Relaxed structures: Fe(110) on N-ended TaN(11−21) (ε-TaN structure)

The metal film is strained to fit the substrate, and the learned potential PET-MAD placed it. DFT then relaxed the substrate's upper half and the film's two nearest planes, with the rest of the film rigid.

The substrate's slab alone (30 N and 30 Ta atoms), relaxed in r2SCAN+rVV10:
60
Lattice="-5.1009 5.886 0 -6.792 -5.886 0 0 0 26.5738" pbc="T T F"
Ta -5.856 -4.749 5.503
N -6.962 -2.939 5.5
Ta -7.205 -0.765 5.502
Ta -1.259 -0.765 5.502
N -8.841 0.586 5.503
N -2.894 0.586 5.503
Ta -5.01 1.137 5.503
N -6.117 2.947 5.5
N -5.188 -0.877 5.946
N -4.342 5.009 5.946
Ta -7.876 2.227 6.273
Ta -1.929 2.227 6.273
Ta -5.8 -2.434 7.27
Ta -9.503 -0.493 7.268
Ta -3.557 -0.493 7.268
Ta -4.955 3.452 7.27
N -5.583 -4.575 7.514
N -7.414 -1.012 7.514
N -1.468 -1.012 7.514
N -4.737 1.311 7.514
N -9.646 -2.589 7.776
N -3.699 -2.589 7.776
Ta -6.525 0.669 8.24
Ta -0.578 0.669 8.24
Ta -8.074 -2.119 9.216
Ta -9.493 1.805 9.216
Ta -3.546 1.805 9.216
Ta -7.229 3.767 9.216
N -5.99 -2.645 9.424
N -9.269 -0.333 9.424
N -3.323 -0.333 9.424
N -5.144 3.241 9.424
N -7.408 1.687 9.768
N -1.462 1.687 9.768
Ta -5.102 -0.985 10.215
Ta -4.259 4.903 10.212
Ta -6.624 -3.781 11.137
Ta -8.047 0.137 11.137
Ta -2.105 0.142 11.139
Ta -5.781 2.102 11.131
N -7.883 -1.974 11.339
N -7.036 3.915 11.334
N -9.66 1.569 11.392
N -3.718 1.571 11.383
N -6.844 -5.81 11.772
N -5.997 0.075 11.771
Ta -3.691 -2.662 12.192
Ta -2.873 3.242 12.152
Ta -10.253 0.191 13.049
Ta -6.678 -1.661 13.143
Ta -4.305 0.196 13.054
Ta -5.853 4.237 13.118
N -8.226 -0.073 13.296
N -2.281 -0.031 13.296
Ta -7.702 -4.464 13.62
N -4.687 -1.657 13.571
Ta -6.89 1.407 13.608
N -3.861 4.207 13.557
N -7.009 3.182 14.238
N -7.685 -2.734 14.357

The substrate's slab alone (30 N and 30 Ta atoms), relaxed in r2SCAN+rVV10:
60
Lattice="-5.1009 5.886 0 -6.792 -5.886 0 0 0 26.5738" pbc="T T F"
Ta -5.856 -4.749 5.503
N -6.962 -2.939 5.5
Ta -7.205 -0.765 5.502
Ta -1.259 -0.765 5.502
N -8.841 0.586 5.503
N -2.894 0.586 5.503
Ta -5.01 1.137 5.503
N -6.117 2.947 5.5
N -5.188 -0.877 5.946
N -4.342 5.009 5.946
Ta -7.876 2.227 6.273
Ta -1.929 2.227 6.273
Ta -5.8 -2.434 7.27
Ta -9.503 -0.493 7.268
Ta -3.557 -0.493 7.268
Ta -4.955 3.452 7.27
N -5.583 -4.575 7.514
N -7.414 -1.012 7.514
N -1.468 -1.012 7.514
N -4.737 1.311 7.514
N -9.646 -2.589 7.776
N -3.699 -2.589 7.776
Ta -6.525 0.669 8.24
Ta -0.578 0.669 8.24
Ta -8.074 -2.119 9.216
Ta -9.493 1.805 9.216
Ta -3.546 1.805 9.216
Ta -7.229 3.767 9.216
N -5.99 -2.645 9.424
N -9.269 -0.333 9.424
N -3.323 -0.333 9.424
N -5.144 3.241 9.424
N -7.408 1.687 9.768
N -1.462 1.687 9.768
Ta -5.104 -0.985 10.219
Ta -4.258 4.901 10.219
Ta -6.626 -3.782 11.136
Ta -8.048 0.139 11.14
Ta -2.102 0.139 11.14
Ta -5.781 2.104 11.136
N -7.882 -1.973 11.34
N -7.036 3.914 11.34
N -9.664 1.567 11.388
N -3.718 1.567 11.388
N -6.844 -5.809 11.773
N -5.999 0.077 11.773
Ta -3.708 -2.653 12.162
Ta -2.862 3.233 12.162
Ta -6.687 -1.656 13.14
Ta -10.251 0.187 13.055
Ta -4.305 0.187 13.055
Ta -5.842 4.23 13.14
N -8.225 -0.054 13.3
N -2.279 -0.054 13.3
Ta -7.714 -4.471 13.618
N -4.691 -1.671 13.562
Ta -6.868 1.415 13.618
N -3.846 4.215 13.562
N -7.731 -2.727 14.33
N -6.885 3.159 14.33

The strained film alone (48 Fe atoms), relaxed in r2SCAN+rVV10:
48
Lattice="-5.1009 5.886 0 -6.792 -5.886 0 0 0 26.5738" pbc="T T F"
Fe -6.519 -4.483 16.723
Fe -4.255 -2.521 16.723
Fe -6.662 -2.031 16.723
Fe -9.07 -1.54 16.723
Fe -1.991 -0.559 16.723
Fe -4.398 -0.069 16.723
Fe -6.806 0.422 16.723
Fe -9.213 0.912 16.723
Fe -2.134 1.893 16.723
Fe -4.542 2.384 16.723
Fe -6.949 2.874 16.723
Fe -4.685 4.836 16.723
Fe -5.387 -3.503 18.678
Fe -7.794 -3.012 18.678
Fe -3.123 -1.541 18.678
Fe -5.53 -1.05 18.678
Fe -7.937 -0.56 18.678
Fe -10.344 -0.069 18.678
Fe -0.859 0.421 18.678
Fe -3.266 0.912 18.678
Fe -5.673 1.402 18.678
Fe -8.08 1.893 18.678
Fe -3.409 3.365 18.678
Fe -5.816 3.855 18.678
Fe -6.519 -4.483 20.686
Fe -4.255 -2.521 20.686
Fe -6.662 -2.03 20.686
Fe -9.069 -1.54 20.686
Fe -1.991 -0.559 20.686
Fe -4.398 -0.068 20.686
Fe -6.805 0.422 20.686
Fe -9.213 0.913 20.686
Fe -2.134 1.894 20.686
Fe -4.541 2.384 20.686
Fe -6.949 2.875 20.686
Fe -4.685 4.837 20.686
Fe -5.387 -3.502 22.705
Fe -7.794 -3.011 22.705
Fe -3.123 -1.54 22.705
Fe -5.53 -1.049 22.705
Fe -7.937 -0.559 22.705
Fe -10.345 -0.068 22.705
Fe -0.859 0.422 22.705
Fe -3.266 0.913 22.705
Fe -5.673 1.403 22.705
Fe -8.081 1.894 22.705
Fe -3.409 3.365 22.705
Fe -5.817 3.856 22.705
